Relaxed point defects in RbMgSb (P63/mmc)

Each is one defect in a periodic cell, named by the atoms that it adds and removes. Nearby atoms may have rearranged, and its site needn't be the most stable one. Unless it was free, the lattice is the bulk crystal's, which may come from another functional.

One interstitial Mg atom (Mg17Rb16Sb16, charge +1, atomic moments summing to 0.2 μB), relaxed in r2SCAN:
49
Lattice="-4.8345 -8.3736 0 -9.669 0 0 0 0 -22.3673" pbc="T T T"
Rb -7.268 -4.196 -22.351
Mg -12.064 -6.971 -21.109
Mg -7.207 -6.94 -19.623
Sb -4.664 -5.67 -19.639
Sb -9.755 -5.633 -19.621
Mg -9.614 -2.777 -19.62
Mg -4.822 -2.784 -19.64
Sb -2.388 -1.378 -19.639
Sb -7.244 -1.219 -19.636
Mg -12.07 -6.975 -18.159
Rb -7.271 -4.196 -16.909
Rb -2.331 -3.81 -16.821
Rb -0.345 -0.207 -16.776
Rb -4.465 -0.109 -16.816
Sb -12.115 -6.988 -15.039
Mg -4.855 -5.627 -14.262
Sb -4.898 -2.819 -14.281
Mg -7.307 -1.38 -14.259
Mg -9.717 -5.6 -14.176
Mg -2.495 -1.431 -13.903
Sb -7.291 -7.005 -13.823
Sb -9.72 -2.797 -13.811
Rb -7.225 -4.169 -11.276
Rb -2.438 -4.184 -11.179
Rb -4.844 -0.013 -11.182
Rb -0.035 -0.013 -11.168
Sb -4.806 -5.575 -8.485
Sb -7.226 -1.382 -8.485
Mg -12.063 -6.969 -8.448
Mg -7.237 -6.957 -8.428
Sb -9.654 -5.579 -8.389
Mg -9.639 -2.794 -8.428
Mg -4.821 -2.787 -8.449
Sb -2.4 -1.391 -8.398
Rb -4.836 -8.369 -5.716
Rb -2.456 -4.194 -5.692
Rb -4.862 -0.028 -5.689
Rb -7.207 -4.159 -5.617
Sb -7.271 -6.995 -3.066
Sb -9.701 -2.789 -3.082
Mg -2.475 -1.422 -2.992
Mg -9.702 -5.594 -2.73
Mg -4.837 -5.617 -2.629
Sb -4.881 -2.81 -2.601
Mg -7.291 -1.373 -2.627
Sb -12.1 -6.98 -1.866
Rb -2.31 -3.804 -0.072
Rb -0.338 -0.202 -0.109
Rb -4.449 -0.095 -0.078

Sb in place of one Rb atom (Mg16Rb15Sb17, charge +2), loosely relaxed in r2SCAN:
48
Lattice="-4.8345 -8.3736 0 -9.669 0 0 0 0 -22.3673" pbc="T T T"
Sb -13.828 -7.99 -22.29
Mg -4.783 -2.761 -21.002
Sb -4.7 -5.765 -20.376
Sb -7.342 -1.208 -20.38
Mg -7.15 -7.112 -19.654
Mg -11.858 -6.859 -19.66
Mg -9.731 -2.651 -19.652
Sb -2.591 -1.5 -19.536
Sb -9.473 -5.479 -19.335
Rb -2.437 -4.13 -16.695
Rb -4.795 -0.055 -16.697
Rb -7.282 -4.207 -16.564
Rb -0.121 -0.078 -16.6
Sb -12.155 -7.015 -14.146
Sb -4.9 -2.825 -14.023
Sb -7.316 -7.012 -13.888
Mg -9.744 -5.623 -13.942
Mg -4.888 -5.616 -13.908
Sb -9.734 -2.824 -13.877
Mg -7.31 -1.422 -13.903
Mg -2.49 -1.435 -13.874
Rb -2.437 -4.222 -11.15
Rb -7.31 -4.224 -11.148
Rb -4.868 0 -11.15
Rb -0.045 -0.024 -11.139
Mg -4.841 -2.805 -8.463
Mg -12.1 -6.998 -8.402
Mg -7.26 -6.989 -8.361
Sb -4.838 -5.594 -8.439
Mg -9.679 -2.803 -8.363
Sb -7.254 -1.411 -8.444
Sb -2.428 -1.408 -8.296
Sb -9.69 -5.603 -8.22
Rb -7.247 -4.182 -5.703
Rb -2.516 -4.162 -5.694
Rb -4.858 -0.101 -5.692
Rb -14.5 -8.371 -5.633
Sb -7.311 -6.987 -3.068
Sb -9.715 -2.838 -3.067
Mg -9.69 -5.595 -2.907
Mg -2.383 -1.372 -2.566
Mg -4.991 -5.566 -2.353
Mg -7.327 -1.532 -2.356
Sb -12.216 -7.047 -2.217
Sb -4.818 -2.774 -1.73
Rb -9.359 -7.961 -0.021
Rb -7.653 -4.419 -0.044
Rb -11.574 -4.123 -0.024

Sb in place of one Rb atom (Mg16Rb15Sb17, charge -2), relaxed in r2SCAN:
48
Lattice="-4.8345 -8.3736 0 -9.669 0 0 0 0 -22.3673" pbc="T T T"
Sb -4.816 -6.774 -21.749
Mg -7.098 -7.11 -20.026
Mg -12.221 -7.138 -19.893
Sb -9.646 -5.678 -19.856
Mg -9.645 -2.82 -19.669
Sb -2.446 -1.503 -19.604
Mg -4.868 -2.777 -19.387
Sb -4.826 -5.561 -19.044
Sb -7.276 -1.457 -18.948
Rb -9.571 -8.215 -16.943
Rb -11.936 -4.277 -16.851
Rb -7.418 -4.381 -16.809
Rb -0.169 -0.088 -16.81
Mg -7.275 -1.456 -14.163
Mg -4.864 -5.647 -14.024
Sb -9.71 -2.853 -13.974
Mg -2.473 -1.471 -14.006
Sb -12.121 -7.041 -13.929
Sb -7.294 -7.045 -13.938
Mg -9.715 -5.646 -13.939
Sb -4.874 -2.865 -13.945
Rb -12.095 -4.223 -11.187
Rb -7.253 -4.187 -11.203
Rb -9.644 -0.057 -11.198
Rb -4.865 -0.058 -11.202
Sb -9.636 -5.599 -8.523
Sb -2.384 -1.411 -8.503
Mg -12.047 -6.987 -8.358
Mg -7.224 -6.99 -8.376
Sb -4.801 -5.594 -8.424
Mg -4.799 -2.802 -8.41
Sb -7.218 -1.412 -8.38
Mg -9.639 -2.816 -8.32
Rb -14.471 -8.32 -5.555
Rb -4.826 -0.08 -5.572
Rb -7.077 -4.191 -5.505
Rb -2.549 -4.209 -5.492
Sb -7.264 -6.996 -3.118
Sb -9.658 -2.828 -3.102
Sb -12.068 -6.981 -3.015
Mg -9.664 -5.62 -2.958
Mg -7.275 -1.372 -2.768
Mg -2.385 -1.387 -2.774
Sb -4.834 -2.83 -2.682
Mg -4.837 -5.74 -2.233
Rb -9.614 -8.358 -0.147
Rb -11.987 -4.133 -0.078
Rb -7.331 -4.07 -0.065

Sb in place of one Rb atom (Mg16Rb15Sb17, charge -4), loosely relaxed in r2SCAN:
48
Lattice="-4.8345 -8.3736 0 -9.669 0 0 0 0 -22.3673" pbc="T T T"
Rb -7.169 -4.115 -22.115
Sb -2.149 -1.253 -21.578
Sb -9.605 -5.559 -19.778
Mg -7.057 -7.373 -19.739
Mg -12.07 -6.99 -19.722
Mg -9.921 -2.45 -19.721
Mg -4.253 -2.464 -19.646
Sb -4.744 -5.463 -19.491
Sb -7.085 -1.4 -19.463
Sb -2.279 -1.329 -17.806
Rb -7.272 -4.219 -17.077
Rb -9.915 -8.075 -16.808
Rb -11.961 -4.569 -16.807
Rb -14.034 -8.11 -16.702
Mg -2.351 -1.37 -14.858
Mg -9.553 -5.52 -13.959
Mg -4.828 -5.513 -13.964
Mg -7.181 -1.435 -13.978
Sb -7.182 -6.971 -13.93
Sb -9.624 -2.742 -13.928
Sb -4.748 -2.75 -13.867
Sb -12.019 -6.944 -13.765
Rb -9.497 -8.37 -11.323
Rb -11.993 -4.036 -11.32
Rb -0.05 -0.036 -11.313
Rb -7.224 -4.165 -11.236
Mg -12.039 -6.94 -8.492
Sb -9.637 -5.552 -8.512
Sb -4.799 -5.554 -8.491
Mg -4.802 -2.76 -8.513
Sb -7.219 -1.362 -8.481
Sb -2.39 -1.369 -8.476
Mg -7.231 -6.948 -8.361
Mg -9.643 -2.769 -8.343
Rb -4.823 -8.333 -5.634
Rb -7.188 -4.133 -5.638
Rb -2.633 -4.119 -5.542
Rb -4.886 -0.187 -5.536
Sb -7.345 -7.04 -3.365
Sb -9.794 -2.797 -3.398
Sb -12.173 -7.002 -2.957
Mg -9.699 -5.569 -3.037
Mg -5.005 -5.64 -2.791
Mg -7.412 -1.469 -2.8
Sb -4.928 -2.82 -2.74
Mg -2.31 -1.327 -2.13
Rb -10.015 -8.252 -0.144
Rb -12.176 -4.554 -0.13

Sb in place of one Rb atom (Mg16Rb15Sb17, charge +1, atomic moments summing to 0.4 μB), loosely relaxed in r2SCAN:
48
Lattice="-4.8345 -8.3736 0 -9.669 0 0 0 0 -22.3673" pbc="T T T"
Sb -13.497 -7.824 -22.102
Mg -4.794 -2.772 -20.818
Sb -4.785 -5.718 -20.112
Sb -7.332 -1.325 -20.075
Mg -11.913 -6.901 -19.682
Mg -7.205 -7.134 -19.645
Mg -9.775 -2.695 -19.634
Sb -9.542 -5.524 -19.351
Sb -2.6 -1.509 -19.438
Rb -2.508 -4.2 -16.771
Rb -4.887 -0.083 -16.772
Rb -7.233 -4.176 -16.722
Rb -0.067 -0.047 -16.732
Sb -12.166 -7.019 -14.066
Sb -7.324 -7.016 -14.004
Mg -9.747 -5.624 -14.03
Sb -9.741 -2.829 -13.993
Sb -4.912 -2.831 -13.996
Mg -2.494 -1.437 -13.983
Mg -4.906 -5.622 -13.948
Mg -7.325 -1.431 -13.946
Rb -9.685 -8.366 -11.196
Rb -12.089 -4.207 -11.196
Rb -7.323 -4.231 -11.183
Rb -0.058 -0.033 -11.178
Sb -4.827 -5.583 -8.483
Mg -4.825 -2.793 -8.469
Sb -7.241 -1.399 -8.485
Mg -12.082 -6.982 -8.42
Mg -7.243 -6.984 -8.345
Mg -9.664 -2.791 -8.347
Sb -2.415 -1.402 -8.279
Sb -9.667 -5.59 -8.233
Rb -7.21 -4.157 -5.662
Rb -14.467 -8.349 -5.582
Rb -2.509 -4.182 -5.639
Rb -4.875 -0.082 -5.639
Sb -7.297 -6.98 -3.076
Sb -9.7 -2.818 -3.074
Mg -9.684 -5.583 -2.962
Sb -12.139 -6.995 -2.482
Mg -2.38 -1.367 -2.519
Mg -4.957 -5.613 -2.333
Mg -7.351 -1.469 -2.331
Sb -4.845 -2.787 -1.657
Rb -9.468 -7.959 -0.023
Rb -7.655 -4.415 -0.017
Rb -11.627 -4.218 -0.022

Sb in place of one Rb atom (Mg16Rb15Sb17, charge -1, atomic moments summing to 0.4 μB), relaxed in r2SCAN:
48
Lattice="-4.8345 -8.3736 0 -9.669 0 0 0 0 -22.3673" pbc="T T T"
Rb -7.305 -4.081 -22.355
Sb -4.672 -6.935 -21.886
Mg -12.113 -7.182 -19.885
Mg -7.116 -7.059 -19.947
Sb -9.618 -5.659 -19.842
Mg -9.601 -2.806 -19.642
Sb -2.376 -1.446 -19.633
Mg -4.828 -2.708 -19.485
Sb -4.753 -5.546 -19.295
Sb -7.229 -1.468 -18.955
Rb -9.569 -8.255 -16.848
Rb -7.329 -4.378 -16.786
Rb -11.971 -4.271 -16.829
Rb -0.102 -0.027 -16.788
Mg -7.273 -1.458 -14.133
Sb -12.115 -7.039 -13.998
Mg -4.856 -5.642 -13.991
Sb -9.701 -2.852 -13.973
Sb -4.861 -2.86 -14.038
Mg -2.455 -1.465 -13.995
Sb -7.282 -7.038 -13.921
Mg -9.707 -5.642 -13.937
Rb -12.089 -4.216 -11.193
Rb -7.254 -4.188 -11.196
Rb -9.649 -0.067 -11.195
Rb -4.86 -0.065 -11.211
Sb -9.647 -5.605 -8.49
Sb -2.397 -1.418 -8.472
Mg -12.053 -6.994 -8.419
Mg -7.234 -6.999 -8.375
Sb -4.805 -5.602 -8.41
Mg -4.805 -2.81 -8.423
Sb -7.228 -1.416 -8.371
Mg -9.657 -2.82 -8.321
Rb -14.45 -8.303 -5.575
Rb -7.131 -4.174 -5.57
Rb -4.898 -0.094 -5.613
Rb -2.592 -4.268 -5.509
Sb -7.349 -7.01 -3.224
Sb -9.717 -2.83 -3.186
Mg -9.712 -5.603 -2.9
Mg -2.435 -1.397 -2.822
Mg -7.346 -1.413 -2.679
Sb -12.151 -6.984 -2.638
Sb -4.892 -2.832 -2.576
Mg -4.989 -5.71 -2.303
Rb -9.552 -8.345 -0.139
Rb -11.98 -4.07 -0.049

Sb in place of one Rb atom (Mg16Rb15Sb17, charge -3, atomic moments summing to 0.4 μB), loosely relaxed in r2SCAN:
48
Lattice="-4.8345 -8.3736 0 -9.669 0 0 0 0 -22.3673" pbc="T T T"
Rb -7.189 -4.132 -22.206
Sb -2.132 -1.235 -21.381
Sb -9.595 -5.546 -19.777
Mg -7.065 -7.21 -19.741
Mg -12.063 -6.973 -19.721
Mg -9.783 -2.525 -19.725
Mg -4.396 -2.546 -19.609
Sb -4.737 -5.452 -19.496
Sb -7.086 -1.388 -19.47
Sb -2.27 -1.321 -18.017
Rb -7.25 -4.194 -17.019
Rb -9.888 -8.067 -16.816
Rb -11.943 -4.541 -16.807
Rb -14.055 -8.114 -16.716
Mg -2.371 -1.368 -14.794
Sb -7.191 -6.963 -14.028
Mg -9.572 -5.525 -13.997
Mg -4.819 -5.519 -14.007
Sb -9.63 -2.744 -14.033
Mg -7.188 -1.416 -14.017
Sb -4.759 -2.75 -13.92
Sb -12.025 -6.943 -13.788
Rb -7.219 -4.163 -11.254
Rb -2.333 -4.04 -11.322
Rb -4.669 -0.003 -11.322
Rb -0.058 -0.038 -11.326
Mg -12.042 -6.95 -8.493
Sb -9.634 -5.56 -8.505
Sb -4.799 -5.562 -8.497
Mg -4.803 -2.77 -8.499
Sb -7.219 -1.372 -8.489
Sb -2.388 -1.376 -8.469
Mg -7.225 -6.955 -8.395
Mg -9.639 -2.775 -8.389
Rb -4.849 -8.363 -5.621
Rb -7.216 -4.151 -5.613
Rb -2.583 -4.128 -5.543
Rb -4.872 -0.155 -5.54
Sb -7.35 -7.034 -3.221
Sb -9.786 -2.817 -3.224
Mg -9.714 -5.588 -2.97
Sb -12.169 -7.006 -2.947
Mg -4.976 -5.651 -2.757
Mg -7.402 -1.451 -2.758
Sb -4.924 -2.821 -2.705
Mg -2.378 -1.357 -2.205
Rb -10.003 -8.253 -0.127
Rb -12.153 -4.53 -0.13

Sb in place of one Mg atom (Mg15Rb16Sb17, charge +1), relaxed in r2SCAN:
48
Lattice="-4.8345 -8.3736 0 -9.669 0 0 0 0 -22.3673" pbc="T T T"
Mg -12.074 -6.97 -19.683
Mg -7.234 -6.968 -19.724
Sb -4.82 -5.575 -19.687
Mg -9.644 -2.779 -19.672
Mg -4.822 -2.784 -19.694
Sb -9.648 -5.569 -19.612
Sb -7.237 -1.388 -19.636
Sb -2.394 -1.387 -19.623
Rb -9.664 -8.371 -17.032
Rb -2.456 -4.185 -17.003
Rb -4.916 -8.314 -16.936
Rb -7.22 -4.273 -16.925
Sb -12.108 -6.961 -14.465
Sb -4.833 -2.794 -14.408
Mg -9.723 -5.485 -13.999
Mg -2.366 -1.479 -13.994
Mg -7.317 -1.423 -14.012
Sb -7.331 -7.021 -13.939
Sb -9.664 -2.782 -13.575
Sb -4.817 -5.582 -13.414
Rb -9.64 -8.368 -11.017
Rb -4.861 -8.362 -10.977
Rb -7.249 -4.211 -10.985
Rb -2.425 -4.185 -10.975
Sb -7.217 -1.385 -8.383
Mg -12.058 -6.972 -8.268
Mg -7.226 -6.97 -8.257
Sb -9.643 -5.579 -8.316
Sb -4.805 -5.575 -8.325
Mg -9.639 -2.783 -8.29
Mg -4.809 -2.783 -8.265
Sb -2.394 -1.389 -8.314
Rb -12.086 -4.188 -5.527
Rb -7.249 -4.185 -5.528
Rb -9.665 0.001 -5.528
Rb -4.835 -0.002 -5.525
Sb -12.112 -6.986 -2.8
Sb -7.278 -6.986 -2.803
Mg -9.694 -5.591 -2.802
Mg -4.859 -5.591 -2.79
Sb -9.694 -2.799 -2.814
Sb -4.86 -2.799 -2.799
Mg -7.276 -1.404 -2.798
Mg -2.442 -1.404 -2.801
Rb -12.079 -4.183 -0.067
Rb -7.263 -4.177 -0.075
Rb -9.665 -0.01 -0.074
Rb -4.844 0 -0.071

Rb in place of one Sb atom (Mg16Rb17Sb15, charge +2), relaxed in r2SCAN:
48
Lattice="-4.8345 -8.3736 0 -9.669 0 0 0 0 -22.3673" pbc="T T T"
Rb -4.962 -3.81 -20.253
Sb -9.476 -5.794 -19.831
Sb -2.225 -1.487 -19.828
Mg -6.744 -7.093 -19.704
Mg -12.443 -7.086 -19.553
Mg -9.464 -2.898 -19.466
Mg -4.723 -0.273 -19.438
Sb -7.191 -1.357 -18.763
Rb -2.43 -4.184 -16.428
Rb -0.105 -0.091 -16.359
Rb -7.323 -4.276 -16.336
Rb -4.883 -0.018 -16.104
Sb -12.167 -7.024 -13.772
Sb -9.744 -2.855 -13.779
Sb -4.903 -2.863 -13.757
Sb -7.318 -7.036 -13.734
Mg -9.748 -5.633 -13.651
Mg -4.9 -5.642 -13.658
Mg -7.329 -1.456 -13.668
Mg -2.484 -1.467 -13.636
Rb -12.099 -4.25 -11.013
Rb -7.311 -4.269 -11.014
Rb -0.048 -0.068 -11.018
Rb -4.853 -0.037 -11.016
Mg -4.832 -2.858 -8.465
Sb -7.249 -1.465 -8.463
Mg -12.083 -7.046 -8.417
Sb -4.831 -5.651 -8.443
Mg -9.669 -2.864 -8.355
Mg -7.249 -7.051 -8.339
Sb -9.668 -5.657 -8.275
Sb -2.417 -1.47 -8.341
Rb -2.518 -4.289 -5.771
Rb -7.165 -4.241 -5.779
Rb -4.894 -0.17 -5.788
Rb -9.61 -0.076 -5.769
Sb -7.258 -7.126 -3.254
Mg -9.706 -5.733 -3.306
Sb -9.671 -2.928 -3.224
Mg -2.434 -1.555 -3.133
Mg -4.835 -5.742 -2.992
Mg -7.229 -1.549 -3.006
Sb -12.091 -7.129 -2.793
Sb -4.831 -2.967 -2.563
Rb -7.535 -4.478 -0.571
Rb -9.465 -8.347 -0.529
Rb -11.754 -4.289 -0.375
Rb -9.669 -0.273 -0.397

Rb in place of one Sb atom (Mg16Rb17Sb15, charge -2), relaxed in r2SCAN:
48
Lattice="-4.8345 -8.3736 0 -9.669 0 0 0 0 -22.3673" pbc="T T T"
Mg -9.477 -2.774 -19.999
Rb -6.068 -6.636 -19.885
Mg -12.157 -6.673 -19.845
Sb -7.003 -1.288 -19.623
Sb -9.449 -5.652 -19.542
Mg -4.531 -0.042 -19.497
Sb -2.329 -1.669 -19.305
Mg -4.656 -3.31 -18.922
Rb -9.498 -0.049 -16.752
Rb -11.716 -4.289 -16.71
Rb -7.438 -4.109 -16.723
Rb -4.874 -0.118 -16.272
Mg -4.752 -5.422 -14.194
Sb -7.158 -6.907 -13.997
Sb -9.594 -2.732 -13.915
Mg -9.59 -5.543 -13.807
Mg -2.345 -1.332 -13.817
Sb -12.041 -6.896 -13.659
Mg -7.189 -1.335 -13.686
Sb -4.759 -2.7 -13.466
Rb -9.581 -8.249 -11.053
Rb -4.803 -8.217 -11.139
Rb -7.17 -4.191 -11.118
Rb -11.995 -4.131 -11.088
Mg -7.167 -6.893 -8.382
Sb -9.579 -5.489 -8.387
Sb -4.755 -5.496 -8.391
Mg -9.58 -2.697 -8.361
Mg -4.756 -2.698 -8.399
Sb -7.178 -1.308 -8.401
Sb -2.325 -1.306 -8.416
Mg -12.005 -6.892 -8.319
Rb -9.594 -8.285 -5.688
Rb -4.838 -8.21 -5.603
Rb -7.124 -4.195 -5.596
Rb -2.418 -4.112 -5.63
Sb -12.078 -6.888 -3.151
Sb -4.79 -2.727 -3.079
Mg -7.202 -1.322 -3.098
Mg -9.645 -5.521 -3.015
Sb -9.635 -2.727 -2.996
Mg -2.4 -1.308 -3.042
Sb -7.215 -6.898 -2.852
Mg -4.78 -5.493 -2.397
Rb -9.769 -8.268 -0.434
Rb -9.475 -0.105 -0.283
Rb -7.217 -3.973 -0.126
Rb -2.339 -3.963 -0.064

Rb in place of one Sb atom (Mg16Rb17Sb15, charge -4), relaxed in r2SCAN:
48
Lattice="-4.8345 -8.3736 0 -9.669 0 0 0 0 -22.3673" pbc="T T T"
Sb -9.487 -5.471 -21.298
Rb -5.73 -6.203 -20.264
Mg -9.619 -2.888 -20.041
Sb -2.304 -1.241 -19.887
Sb -7.289 -1.28 -19.559
Mg -4.8 -2.733 -19.53
Mg -11.709 -6.694 -19.361
Mg -8.747 -7.248 -19.111
Rb -0.101 -0.055 -16.956
Rb -2.43 -4.014 -16.876
Rb -7.339 -4.181 -16.799
Rb -5.371 -0.359 -16.36
Sb -7.268 -7.024 -14.071
Mg -9.729 -5.658 -14.083
Sb -9.721 -2.853 -14.144
Mg -4.8 -5.638 -13.997
Mg -2.455 -1.436 -13.918
Sb -4.868 -2.846 -13.554
Sb -12.094 -7.044 -13.48
Mg -7.363 -1.491 -13.477
Rb -7.204 -4.327 -11.109
Rb -4.845 -8.318 -11.037
Rb -12.026 -4.179 -11.045
Rb -4.82 -0.052 -10.999
Mg -7.157 -6.956 -8.469
Sb -9.588 -5.557 -8.374
Mg -9.534 -2.748 -8.434
Sb -2.32 -1.382 -8.284
Sb -4.745 -5.555 -8.244
Mg -11.994 -6.962 -8.124
Sb -7.146 -1.371 -8.122
Mg -4.739 -2.763 -8.039
Rb -4.797 -8.271 -5.565
Rb -9.469 -8.114 -5.5
Rb -7.262 -4.321 -5.505
Rb -11.851 -4.231 -5.502
Sb -4.712 -2.77 -3.225
Mg -7.146 -1.311 -3.158
Sb -9.539 -2.763 -2.953
Mg -2.282 -1.339 -2.989
Sb -11.952 -6.923 -2.927
Sb -7.149 -6.943 -2.772
Mg -4.724 -5.58 -2.662
Mg -9.557 -5.529 -1.984
Rb -6.973 -3.612 -0.342
Rb -9.408 -0.149 -0.258
Rb -4.805 -0.308 -0.186
Rb -2.615 -3.9 -0.135

Rb in place of one Sb atom (Mg16Rb17Sb15, charge +1, atomic moments summing to 0.2 μB), relaxed in r2SCAN:
48
Lattice="-4.8345 -8.3736 0 -9.669 0 0 0 0 -22.3673" pbc="T T T"
Rb -5.033 -3.479 -19.999
Sb -9.202 -5.363 -19.813
Sb -2.344 -1.137 -19.784
Mg -13.446 -7.058 -19.653
Mg -9.73 -8.069 -19.493
Mg -9.518 -2.527 -19.483
Mg -6.697 -6.737 -19.416
Sb -7.269 -0.978 -18.756
Rb -11.996 -4.453 -16.601
Rb -7.311 -4.264 -16.457
Rb -0.177 -0.119 -16.309
Rb -4.724 -0.146 -16.156
Sb -12.104 -7.12 -13.772
Sb -9.689 -2.953 -13.787
Sb -4.846 -2.958 -13.826
Mg -7.271 -1.543 -13.759
Mg -9.692 -5.729 -13.669
Mg -4.85 -5.732 -13.706
Mg -2.433 -1.579 -13.656
Sb -7.275 -7.131 -13.643
Rb -12.065 -4.345 -11.032
Rb -7.268 -4.337 -11.037
Rb -9.669 -0.175 -11.034
Rb -4.84 -0.153 -11.028
Sb -4.815 -5.739 -8.452
Mg -4.812 -2.948 -8.453
Mg -12.065 -7.131 -8.422
Mg -7.238 -7.136 -8.359
Sb -7.234 -1.554 -8.439
Sb -9.654 -5.741 -8.289
Mg -9.655 -2.953 -8.342
Sb -2.401 -1.556 -8.329
Rb -12.16 -4.378 -5.758
Rb -7.148 -4.31 -5.769
Rb -4.874 -0.231 -5.764
Rb -9.591 -0.131 -5.77
Mg -9.67 -5.763 -3.251
Sb -7.23 -7.155 -3.223
Sb -9.649 -2.972 -3.164
Mg -2.403 -1.591 -3.136
Mg -4.803 -5.762 -2.988
Mg -7.227 -1.57 -3.016
Sb -12.061 -7.155 -2.893
Sb -4.81 -2.974 -2.699
Rb -9.486 -8.362 -0.522
Rb -7.387 -4.48 -0.55
Rb -9.744 -0.237 -0.447
Rb -11.815 -4.379 -0.221

Rb in place of one Sb atom (Mg16Rb17Sb15, charge -1, atomic moments summing to 0.9 μB), relaxed in r2SCAN:
48
Lattice="-4.8345 -8.3736 0 -9.669 0 0 0 0 -22.3673" pbc="T T T"
Mg -9.493 -2.719 -19.972
Rb -6.216 -6.458 -19.83
Sb -6.998 -1.28 -19.656
Mg -9.424 -8.269 -19.489
Mg -12.279 -6.655 -19.48
Mg -4.639 -3.215 -19.498
Sb -9.656 -5.522 -19.415
Sb -2.343 -1.49 -19.396
Rb -11.927 -4.14 -16.701
Rb -7.267 -4.056 -16.741
Rb -9.531 -0.11 -16.722
Rb -4.91 -0.078 -16.291
Sb -7.17 -6.945 -14.009
Mg -4.743 -5.537 -13.964
Sb -9.603 -2.768 -13.937
Mg -9.598 -5.559 -13.843
Mg -2.348 -1.369 -13.841
Mg -7.203 -1.377 -13.683
Sb -12.017 -6.951 -13.582
Sb -4.769 -2.755 -13.577
Rb -9.544 -8.3 -11.06
Rb -4.807 -8.299 -11.101
Rb -7.178 -4.2 -11.101
Rb -11.98 -4.129 -11.079
Mg -11.989 -6.908 -8.377
Mg -7.148 -6.904 -8.374
Sb -9.564 -5.506 -8.38
Sb -4.737 -5.511 -8.394
Mg -4.74 -2.718 -8.379
Sb -7.155 -1.324 -8.381
Sb -2.31 -1.322 -8.383
Mg -9.559 -2.713 -8.343
Rb -9.563 -8.286 -5.688
Rb -12.036 -4.127 -5.65
Rb -4.813 -8.231 -5.619
Rb -7.136 -4.2 -5.623
Sb -12.027 -6.911 -3.143
Sb -4.775 -2.725 -3.139
Mg -7.195 -1.334 -3.114
Mg -9.613 -5.526 -2.97
Sb -9.618 -2.73 -2.976
Mg -2.37 -1.329 -2.963
Sb -7.192 -6.914 -2.798
Mg -4.744 -5.5 -2.586
Rb -4.899 -0.001 -0.413
Rb -7.212 -3.967 -0.203
Rb -9.442 -0.076 -0.204
Rb -11.9 -4.095 -0.061

Rb in place of one Sb atom (Mg16Rb17Sb15, charge -3, atomic moments summing to 0.3 μB), relaxed in r2SCAN:
48
Lattice="-4.8345 -8.3736 0 -9.669 0 0 0 0 -22.3673" pbc="T T T"
Sb -9.507 -5.456 -21.27
Rb -5.711 -6.167 -20.228
Mg -9.613 -2.858 -20.039
Sb -2.31 -1.239 -19.833
Mg -4.777 -2.688 -19.527
Sb -7.275 -1.293 -19.519
Mg -11.694 -6.731 -19.448
Mg -8.729 -7.218 -19.132
Rb -0.112 -0.024 -16.895
Rb -7.353 -4.22 -16.758
Rb -2.402 -4.045 -16.835
Rb -5.279 -0.358 -16.366
Mg -4.811 -5.629 -14.22
Sb -9.715 -2.856 -14.013
Sb -7.29 -7.045 -13.908
Mg -9.726 -5.687 -13.936
Mg -2.474 -1.436 -13.842
Mg -7.314 -1.465 -13.661
Sb -12.136 -7.044 -13.463
Sb -4.863 -2.856 -13.527
Rb -4.898 -8.33 -11.088
Rb -7.193 -4.325 -11.113
Rb -12.051 -4.19 -11.07
Rb -4.775 -0.02 -11.021
Sb -9.577 -5.561 -8.396
Mg -12.005 -6.973 -8.304
Mg -7.159 -6.966 -8.285
Sb -4.753 -5.565 -8.275
Mg -9.561 -2.764 -8.292
Sb -2.321 -1.383 -8.323
Mg -4.75 -2.768 -8.155
Sb -7.162 -1.382 -8.234
Rb -4.765 -8.247 -5.523
Rb -9.52 -8.132 -5.513
Rb -11.868 -4.251 -5.506
Rb -7.247 -4.31 -5.466
Sb -4.71 -2.767 -3.262
Mg -7.141 -1.315 -3.128
Sb -11.952 -6.928 -2.989
Mg -2.297 -1.338 -2.971
Sb -9.547 -2.756 -2.927
Sb -7.167 -6.954 -2.82
Mg -4.73 -5.58 -2.547
Mg -9.561 -5.545 -2.036
Rb -6.939 -3.635 -0.362
Rb -9.417 -0.11 -0.291
Rb -2.624 -3.881 -0.176
Rb -4.799 -0.304 -0.218

Mg in place of one Sb atom (Mg17Rb16Sb15, charge +1, atomic moments summing to 0.5 μB), relaxed in r2SCAN:
48
Lattice="-4.8345 -8.3736 0 -9.669 0 0 0 0 -22.3673" pbc="T T T"
Sb -9.645 -5.507 -19.841
Mg -4.88 -2.557 -19.754
Mg -11.891 -7.113 -19.694
Sb -2.335 -1.436 -19.734
Mg -4.807 -5.575 -19.614
Mg -9.588 -2.766 -19.547
Mg -7.475 -7.101 -19.347
Sb -7.248 -1.39 -19.149
Rb -12.059 -4.173 -16.624
Rb -7.282 -4.182 -16.578
Rb -0.017 -0.029 -16.581
Rb -4.881 -0.042 -16.53
Sb -7.295 -6.998 -13.957
Sb -12.127 -6.99 -13.884
Mg -9.708 -5.601 -13.851
Mg -4.875 -5.602 -13.856
Sb -9.713 -2.811 -13.945
Sb -4.871 -2.813 -13.88
Mg -7.292 -1.413 -13.852
Mg -2.457 -1.413 -13.852
Rb -7.267 -4.192 -11.122
Rb -2.417 -4.184 -11.118
Rb -4.836 -0.001 -11.119
Rb -0.015 -0.01 -11.123
Mg -12.06 -6.968 -8.416
Mg -7.227 -6.969 -8.396
Sb -9.643 -5.574 -8.384
Sb -4.809 -5.573 -8.424
Mg -9.644 -2.782 -8.375
Mg -4.808 -2.781 -8.415
Sb -7.225 -1.387 -8.408
Sb -2.391 -1.386 -8.379
Rb -14.486 -8.346 -5.691
Rb -7.221 -4.184 -5.69
Rb -2.436 -4.2 -5.687
Rb -4.838 -0.001 -5.69
Sb -7.26 -6.976 -2.951
Mg -9.685 -5.582 -2.973
Sb -9.679 -2.789 -2.978
Mg -7.259 -1.393 -2.952
Mg -2.429 -1.398 -2.976
Mg -4.844 -5.582 -2.902
Sb -12.101 -6.981 -2.797
Sb -4.848 -2.789 -2.799
Rb -9.564 -8.308 -0.247
Rb -7.309 -4.156 -0.227
Rb -12.01 -4.135 -0.208
Rb -9.667 -0.081 -0.205
